Relaxed point defects in Ba2NbGaO6 (P-3m1)

Each is one defect in a periodic cell, named by the atoms that it adds and removes. Nearby atoms may have rearranged, and its site needn't be the most stable one. Unless it was free, the lattice is the bulk crystal's, which may come from another functional.

K in place of one Ba atom (Ba17Ga9KNb9O54, charge +1), loosely relaxed in r2SCAN:
90
Lattice="8.6609 5.0004 0 0 10.0007 0 0 0 14.0909" pbc="T T T"
O 1.412 0.906 1.122
O 2.891 3.332 1.109
O 1.451 5.839 1.114
O 4.315 5.825 1.135
O 7.211 5.817 1.113
O 5.76 8.336 1.114
O 7.267 10.777 1.112
O 4.391 10.793 1.179
O 8.655 13.401 1.178
Ba 8.639 8.324 1.278
Ba 2.891 8.338 1.386
Ba 5.78 13.331 1.384
Ga 0.027 6.722 2.035
Ga 2.951 11.655 2.025
Ga 5.756 6.654 2.124
O 3.995 2.495 3.499
Ba 2.958 5.049 3.533
O 5.777 5.101 3.535
Ba 8.609 5.063 3.528
O 1.275 7.255 3.501
O 7.034 7.392 3.479
O 4.427 7.455 3.54
Ba 5.832 9.913 3.52
O 2.589 10.392 3.471
O 7.404 12.061 3.47
O 0.307 4.509 3.65
O 1.102 3.176 3.651
Nb 5.821 6.685 4.88
Nb 2.88 1.725 4.981
Nb 0.051 6.609 4.967
Ba 5.799 3.353 5.706
Ba 2.906 8.333 5.707
O 4.307 10.83 5.845
O 8.653 13.3 5.848
O 1.404 0.828 5.888
O 4.334 5.835 5.917
O 7.231 5.78 5.919
K 8.603 8.302 5.941
O 5.739 8.363 5.919
O 7.191 10.808 5.897
O 2.948 3.361 5.977
O 1.504 5.859 5.97
Ga 0.005 0.034 7.062
Ga 2.912 5.011 7.069
Ga 5.813 9.979 7.066
O 1.434 9.165 8.129
O 5.764 11.655 8.131
O 0.01 1.629 8.215
O 1.494 4.192 8.221
O 4.344 4.192 8.181
O 2.918 6.663 8.181
O 4.338 9.206 8.152
O 7.193 9.188 8.217
O 7.259 14.147 8.151
Ba 0.019 6.653 8.444
Ba 5.793 6.67 8.404
Ba 2.885 1.685 8.453
Nb 0.014 3.338 9.208
Nb 2.895 8.347 9.219
Nb 5.792 13.332 9.219
Ba 0.002 0.011 10.552
O 1.334 2.574 10.568
O 0.01 4.865 10.567
O 5.797 4.857 10.55
Ba 2.898 5.008 10.56
O 1.567 7.583 10.557
O 4.22 7.591 10.55
O 7.351 7.575 10.558
O 2.881 9.873 10.557
Ba 5.787 9.998 10.553
O 4.463 12.567 10.556
O 7.104 12.556 10.556
Ga 0.008 3.337 11.933
Ga 2.887 8.342 11.957
Ga 5.781 13.33 11.956
Ba 2.892 1.676 12.642
Ba 0.01 6.667 12.643
Ba 5.773 6.665 12.656
O 1.457 4.175 12.937
O 4.332 4.178 12.943
O 2.898 6.661 12.94
O 8.653 6.653 12.92
O 4.339 9.189 12.941
O 7.2 9.165 12.917
O 7.242 14.162 12.939
O 1.446 9.173 12.974
O 5.778 11.665 12.969
Nb 2.891 5.001 14.072
Nb 8.656 5.026 14.066
Nb 5.798 9.983 14.063

K in place of one Ba atom (Ba17Ga9KNb9O54, atomic moments summing to 0.9 μB), loosely relaxed in r2SCAN:
90
Lattice="8.6609 5.0004 0 0 10.0007 0 0 0 14.0909" pbc="T T T"
Nb 8.659 5 0.033
O 2.895 3.349 1.14
O 1.447 5.82 1.134
O 4.313 5.829 1.14
O 7.205 5.838 1.111
O 0 8.327 1.118
O 5.768 8.349 1.139
O 1.447 10.833 1.12
O 4.342 10.831 1.135
O 7.204 10.815 1.143
Ba 0.006 3.297 1.413
Ba 2.872 8.339 1.407
Ba 5.803 13.346 1.413
Ga 2.885 1.671 2.114
Ga 5.765 6.671 2.12
Ga 8.653 11.665 2.114
O 1.599 2.45 3.526
Ba 2.894 5.003 3.512
K 8.652 5.002 3.523
O 0.033 5.131 3.519
O 5.763 5.143 3.52
O 1.338 7.374 3.517
O 4.446 7.432 3.526
O 7.088 7.438 3.52
Ba 5.773 9.989 3.518
O 2.941 10.15 3.516
O 4.232 12.404 3.519
O 7.336 12.389 3.525
Nb 2.842 1.663 4.879
Nb 5.786 6.66 4.867
Nb 8.637 11.706 4.88
Ba 5.78 3.338 5.677
Ba 2.885 8.335 5.679
Ba 8.655 8.323 5.677
O 2.897 3.354 5.907
O 1.449 5.819 5.905
O 4.308 5.828 5.905
O 7.213 5.834 5.944
O 0.001 8.341 5.942
O 5.765 8.353 5.909
O 1.436 10.827 5.941
O 4.344 10.833 5.907
O 7.202 10.812 5.908
Ga 2.884 5.003 7.036
Ga 8.655 5.002 7.04
Ga 5.768 9.999 7.038
O 0.001 1.646 8.179
O 1.46 4.172 8.169
O 4.315 4.175 8.168
O 2.885 6.648 8.17
O 1.426 9.175 8.177
O 4.344 9.175 8.173
O 7.2 9.173 8.171
O 5.776 11.647 8.171
O 7.234 14.173 8.179
Ba 0.002 6.663 8.405
Ba 5.772 6.664 8.399
Ba 2.888 11.666 8.404
Nb 0.003 3.33 9.22
Nb 2.885 8.33 9.221
Nb 5.776 13.332 9.22
O 1.322 2.57 10.557
O 4.447 2.573 10.561
O 5.766 4.861 10.559
Ba 2.887 4.998 10.564
O 1.558 7.57 10.56
O 4.204 7.57 10.559
O 7.332 7.574 10.558
O 2.882 9.862 10.559
O 8.654 9.859 10.561
Ba 0 9.998 10.585
Ba 5.774 9.998 10.57
O 7.092 12.567 10.556
Ga 0.002 3.328 11.968
Ga 2.883 8.333 11.968
Ga 5.778 13.334 11.969
Ba 5.779 6.663 12.684
Ba 2.879 11.661 12.683
Ba 8.657 11.675 12.682
O 0.002 1.649 12.94
O 1.46 4.171 12.94
O 4.319 4.174 12.943
O 2.885 6.649 12.941
O 1.431 9.173 12.945
O 4.343 9.173 12.94
O 7.206 9.171 12.945
O 5.777 11.651 12.942
O 7.233 14.173 12.939
Nb 2.888 4.999 14.088
Nb 5.773 9.998 14.085

K in place of one Ba atom (Ba17Ga9KNb9O54, charge +3), loosely relaxed in r2SCAN:
90
Lattice="8.6609 5.0004 0 0 10.0007 0 0 0 14.0909" pbc="T T T"
O 1.408 0.896 1.132
O 2.856 3.343 1.142
O 1.439 5.803 1.139
O 7.222 5.827 1.119
O 5.77 8.343 1.124
O 7.25 10.778 1.125
O 4.314 5.826 1.151
Ba 8.627 8.315 1.156
O 4.391 10.799 1.171
O 8.659 13.402 1.173
Ba 5.776 3.338 1.347
Ba 2.889 8.33 1.346
Ga 0.009 6.734 2.012
Ga 2.952 11.638 2.009
Ga 5.778 6.666 2.118
O 3.95 2.511 3.494
Ba 8.613 4.998 3.497
Ba 3.028 5.086 3.522
O 5.819 5.136 3.538
O 1.266 7.181 3.495
O 7.088 7.426 3.482
O 4.476 7.47 3.536
Ba 5.758 9.955 3.504
O 2.612 10.377 3.477
O 7.405 12.073 3.475
O 0.968 3.212 3.637
O 0.254 4.376 3.633
Nb 5.844 6.704 4.918
Nb 2.903 1.691 5.006
Nb 0.026 6.649 4.999
Ba 5.783 3.36 5.724
Ba 2.921 8.321 5.721
O 1.393 0.832 5.874
O 2.918 3.375 5.932
O 1.5 5.835 5.929
O 4.35 5.843 5.9
O 7.248 5.793 5.922
O 5.759 8.373 5.927
O 4.323 10.828 5.865
O 7.188 10.799 5.89
O 8.656 13.32 5.859
K 8.617 8.311 6.006
Ga 0.011 0.054 7.081
Ga 2.909 5.008 7.062
Ga 5.836 9.972 7.09
O 1.441 9.175 8.124
O 5.778 11.653 8.134
O 7.255 14.161 8.149
O 0.014 1.635 8.224
O 1.496 4.196 8.218
O 4.344 4.181 8.16
O 2.907 6.666 8.162
O 4.348 9.198 8.153
O 7.205 9.189 8.227
Ba 5.787 6.67 8.433
Ba 2.898 1.679 8.464
Ba 0.019 6.666 8.461
Nb 0.03 3.339 9.203
Nb 2.899 8.345 9.203
Nb 5.796 13.331 9.204
O 7.1 12.563 10.55
O 1.336 2.579 10.568
O 4.465 2.577 10.556
O 0.006 4.866 10.572
O 5.781 4.854 10.556
Ba 2.911 5.005 10.571
O 1.567 7.59 10.556
O 4.207 7.586 10.551
O 7.351 7.587 10.568
O 2.876 9.868 10.554
Ba 0.01 10.003 10.557
Ba 5.791 9.994 10.568
Ga 0.013 3.336 11.923
Ga 2.887 8.338 11.961
Ga 5.78 13.33 11.96
Ba 2.897 1.672 12.655
Ba 0.007 6.669 12.657
Ba 5.766 6.663 12.669
O 1.461 4.174 12.932
O 8.657 6.651 12.915
O 4.338 9.181 12.946
O 7.206 9.165 12.921
O 7.238 14.166 12.942
O 4.329 4.167 12.964
O 2.888 6.66 12.954
O 1.443 9.175 12.966
O 5.781 11.659 12.957
Nb 2.89 4.999 14.078
Nb 8.658 5.022 14.056
Nb 5.795 9.987 14.051

K in place of one Ba atom (Ba17Ga9KNb9O54, charge +2, atomic moments summing to 0.8 μB), loosely relaxed in r2SCAN:
90
Lattice="8.6609 5.0004 0 0 10.0007 0 0 0 14.0909" pbc="T T T"
O 2.845 3.331 1.137
O 1.441 5.8 1.145
O 4.313 5.817 1.145
O 7.218 5.815 1.115
O 5.781 8.335 1.119
Ba 8.613 8.314 1.14
O 7.245 10.791 1.117
O 1.393 0.895 1.161
O 0.003 8.389 1.16
O 4.391 10.791 1.175
Ba 5.777 3.336 1.361
Ba 2.903 8.315 1.362
Ga 0.009 6.722 2.027
Ga 2.953 11.625 2.008
Ga 5.781 6.656 2.123
O 3.906 2.518 3.484
Ba 8.603 4.967 3.505
Ba 3.061 5.108 3.54
O 5.804 5.111 3.537
O 1.273 7.219 3.491
O 7.12 7.393 3.496
O 4.489 7.463 3.529
Ba 5.799 9.927 3.493
O 2.628 10.348 3.484
O 7.393 12.125 3.485
O 0.828 3.597 3.64
O 0.078 4.709 3.573
Nb 5.877 6.694 4.896
Nb 0.028 6.653 4.991
Nb 2.94 11.647 5.016
Ba 5.791 3.38 5.741
Ba 2.938 8.277 5.733
O 1.4 0.837 5.856
O 2.922 3.344 5.915
O 1.498 5.811 5.904
O 4.361 5.838 5.905
O 7.258 5.778 5.926
O 0.015 8.324 5.881
O 5.777 8.364 5.919
O 4.365 10.799 5.863
O 7.196 10.815 5.905
K 8.626 8.311 6.018
Ga 0.016 0.034 7.088
Ga 2.909 4.993 7.063
Ga 5.844 9.959 7.103
O 1.451 9.175 8.128
O 4.352 9.182 8.149
O 5.775 11.643 8.14
O 0.021 1.625 8.217
O 1.5 4.18 8.21
O 4.341 4.166 8.158
O 2.899 6.656 8.157
O 7.208 9.181 8.225
O 7.256 14.147 8.157
Ba 5.79 6.655 8.42
Ba 0.022 6.657 8.47
Ba 2.901 11.668 8.476
Nb 0.027 3.33 9.217
Nb 2.901 8.335 9.222
Nb 5.793 13.322 9.225
O 4.217 7.571 10.549
O 1.345 2.566 10.567
O 5.785 4.847 10.554
O 0.023 4.86 10.564
Ba 2.904 5.005 10.569
O 1.57 7.581 10.557
O 7.358 7.566 10.564
O 2.891 9.862 10.556
Ba 5.787 9.988 10.554
O 7.104 12.549 10.556
O 4.462 12.562 10.557
Ba 8.659 14.999 10.553
Ga 0.012 3.332 11.913
Ga 2.884 8.334 11.958
Ga 5.774 13.324 11.956
Ba 2.894 1.672 12.64
Ba 0.011 6.661 12.644
Ba 5.763 6.65 12.657
O 1.457 4.172 12.934
O 8.66 6.65 12.925
O 4.34 9.176 12.943
O 7.205 9.165 12.916
O 7.24 14.158 12.938
O 4.327 4.159 12.964
O 2.884 6.657 12.958
O 1.448 9.181 12.973
O 5.775 11.654 12.96
Nb 2.887 4.994 14.079
Nb 8.647 5.011 14.055
Nb 5.794 9.98 14.051

K in place of one Ba atom (Ba41Ga21KNb21O126, charge -1), relaxed in r2SCAN:
210
Lattice="-2.887 5.0004 14.0909 2.887 15.0011 0 -11.5479 10.0007 0" pbc="T T T"
Nb -2.885 5 0.004
Nb -11.546 10.002 0.003
Nb 0 10.003 -0.001
Nb -8.664 15 0.007
Nb -2.89 15 0.002
Nb -5.775 20.005 -0.001
O -2.89 3.345 1.138
O -4.319 5.827 1.143
O -1.455 5.831 1.14
O -5.773 8.346 1.141
O -0.001 8.35 1.136
O -10.114 10.828 1.14
O -7.204 10.827 1.136
O -4.342 10.829 1.141
O -1.433 10.828 1.14
O 1.432 10.828 1.14
O -8.659 13.346 1.14
O -2.886 13.347 1.142
O -10.095 15.832 1.139
O -7.231 15.829 1.146
O -4.321 15.828 1.143
O -1.459 15.827 1.138
O 1.451 15.828 1.137
O -5.776 18.348 1.142
O -7.207 20.83 1.141
O -4.342 20.827 1.143
O -8.662 23.349 1.145
Ba 0 3.333 1.429
Ba -8.663 8.338 1.413
Ba -2.89 8.332 1.42
Ba -5.775 13.335 1.421
Ba 0.004 13.337 1.42
Ba -8.663 18.331 1.418
Ba -2.884 18.335 1.419
Ga -5.772 6.666 2.125
Ga -0.002 6.682 2.14
Ga -8.651 11.662 2.138
Ga -2.886 11.667 2.124
Ga -5.775 16.669 2.128
Ga -0.012 16.663 2.138
Ga -8.663 21.668 2.125
O -1.577 2.424 3.506
Ba -2.866 4.987 3.543
O -0.001 5.155 3.508
O -7.099 7.429 3.523
O -4.45 7.432 3.525
O -1.325 7.433 3.529
Ba -5.794 10.011 3.534
Ba 0.001 9.978 3.536
O -8.659 10.139 3.528
O -2.889 10.138 3.523
O -9.971 12.425 3.507
O -7.336 12.433 3.528
O -4.21 12.434 3.523
O -1.561 12.43 3.523
Ba -8.684 14.99 3.544
Ba -2.868 15.014 3.536
O -5.774 15.14 3.526
O 0 15.138 3.528
O -10.225 17.435 3.529
O -7.099 17.433 3.526
O -4.451 17.436 3.524
O -1.325 17.431 3.528
Ba -5.774 20.002 3.528
O -8.659 20.139 3.523
O -2.886 20.139 3.525
O -9.985 22.432 3.525
O -7.337 22.433 3.524
Ba -8.66 25.027 3.541
Nb -5.771 6.666 4.862
Nb -8.711 11.697 4.877
Nb -2.888 11.667 4.859
Nb -11.549 16.61 4.879
Nb -5.777 16.667 4.864
Nb 0.051 16.697 4.877
Nb -8.661 21.672 4.862
Ba -2.875 8.329 5.684
K -11.548 13.335 5.719
Ba -5.785 13.327 5.681
Ba -0.002 13.347 5.682
Ba -8.677 18.33 5.684
Ba -2.875 18.325 5.683
Ba -5.771 23.351 5.683
O -4.319 5.827 5.918
O -1.48 5.848 5.924
O -5.777 8.353 5.912
O -10.109 10.797 5.923
O -7.211 10.831 5.907
O -4.347 10.826 5.911
O -1.429 10.823 5.911
O -8.631 13.359 5.923
O -2.885 13.352 5.911
O -10.07 15.848 5.923
O -7.229 15.829 5.918
O -4.313 15.828 5.912
O -1.449 15.83 5.906
O -11.549 18.342 5.908
O -5.774 18.354 5.913
O -0.029 18.358 5.924
O -10.12 20.824 5.911
O -7.201 20.826 5.912
O -4.347 20.826 5.911
O -8.66 23.349 5.917
O -10.097 25.799 5.922
Ga -2.88 4.995 7.045
Ga -5.787 10.007 7.036
Ga 0 9.989 7.036
Ga -8.67 14.996 7.044
Ga -2.876 15.007 7.035
Ga -5.773 20.003 7.044
Ga -8.658 25.014 7.042
O -1.478 4.187 8.205
O -2.896 6.651 8.182
O -7.203 9.179 8.179
O -4.352 9.181 8.177
O -1.43 9.176 8.177
O -11.547 11.63 8.203
O -0.001 11.643 8.176
O -5.774 11.652 8.176
O -10.07 14.188 8.204
O -7.227 14.183 8.18
O -4.308 14.179 8.175
O -1.457 14.176 8.176
O -8.654 16.652 8.182
O -2.885 16.65 8.177
O -10.121 19.177 8.179
O -7.201 19.18 8.179
O -4.348 19.177 8.179
O -1.432 19.183 8.182
O -5.772 21.649 8.179
O -10.086 24.171 8.18
O -7.236 24.171 8.182
Ba -5.774 6.668 8.395
Ba -8.667 11.673 8.39
Ba -2.887 11.667 8.393
Ba -11.55 16.661 8.391
Ba -5.774 16.669 8.395
Ba 0.008 16.67 8.39
Ba -8.661 21.668 8.394
Nb -2.892 8.335 9.225
Nb -11.548 13.335 9.189
Nb -5.772 13.338 9.223
Nb 0.002 13.331 9.223
Nb -8.66 18.334 9.227
Nb -2.886 18.335 9.226
Nb -5.776 23.336 9.228
Ba -2.879 4.998 10.566
O -4.214 7.572 10.566
O -1.564 7.573 10.563
O -8.661 9.864 10.565
O -2.889 9.866 10.565
Ba -5.774 10.003 10.564
O -10.226 12.572 10.563
O -7.095 12.569 10.561
O -4.446 12.571 10.563
O -1.325 12.567 10.564
O -11.548 14.861 10.563
O -5.771 14.866 10.564
Ba -8.668 14.996 10.561
Ba -2.885 15.001 10.559
O -9.987 17.572 10.565
O -7.336 17.572 10.567
O -4.213 17.569 10.565
O -1.564 17.569 10.563
O -8.662 19.867 10.566
O -2.891 19.865 10.566
Ba -11.55 20 10.564
Ba -5.775 20.002 10.563
O -10.223 22.567 10.565
O -7.098 22.569 10.568
O -4.449 22.57 10.566
O -11.55 24.861 10.563
Ba -8.662 25.011 10.561
O -9.982 27.572 10.562
Ga -11.547 13.335 11.941
Ga -2.885 8.337 11.966
Ga -5.773 13.333 11.962
Ga -8.665 18.336 11.967
Ga -2.888 18.335 11.965
Ga -11.548 23.332 11.964
Ga -5.774 23.337 11.967
Ba -8.662 11.67 12.673
Ba -2.887 11.666 12.681
Ba -11.551 16.664 12.677
Ba -5.777 16.667 12.678
Ba -8.663 21.669 12.679
Ba -2.883 21.669 12.682
Ba -11.545 26.673 12.672
O -2.886 6.655 12.946
O -7.206 9.176 12.946
O -4.341 9.175 12.948
O -5.774 11.654 12.946
O -10.092 14.173 12.948
O -7.227 14.175 12.945
O -4.317 14.175 12.944
O -1.455 14.175 12.945
O -8.662 16.654 12.946
O -2.888 16.655 12.945
O -12.979 19.176 12.947
O -10.117 19.177 12.948
O -7.208 19.174 12.947
O -4.345 19.175 12.946
O -1.431 19.174 12.945
O -11.547 21.655 12.948
O -5.776 21.655 12.948
O -10.093 24.177 12.946
O -7.229 24.176 12.948
O -13.002 14.172 12.951
O -8.66 26.657 12.95
Nb -8.661 14.999 14.089
